Relaxed point defects in Ca3Ga (Pnma)

Each is one defect in a periodic cell, named by the atoms that it adds and removes. Nearby atoms may have rearranged, and its site needn't be the most stable one. Unless it was free, the lattice is the bulk crystal's, which may come from another functional.

One interstitial N atom (Ca12Ga4N, net moment 0.9 μB), relaxed in r2SCAN with the lattice free:
17
Lattice="-0.0591 0.0673 6.658 8.069 0.0616 -0.0733 0.0714 9.737 0.099" pbc="T T T"
Ga 3.146 2.491 0.339
Ca 7.77 7.582 0.73
Ca 5.738 0.655 0.814
Ca 5.414 4.421 1.018
Ca 1.064 0.624 2.003
Ca 1.319 4.345 2.261
Ca 3.794 7.532 2.611
Ga 7.013 2.633 3.031
Ga 0.949 7.301 3.592
Ca 4.167 2.403 4.012
Ca 6.643 5.59 4.361
Ca 6.898 9.311 4.62
Ca 2.547 5.514 5.605
Ca 2.224 9.28 5.809
Ca 0.192 2.353 5.893
Ga 4.816 7.444 6.284
N 7.95 0.163 6.554
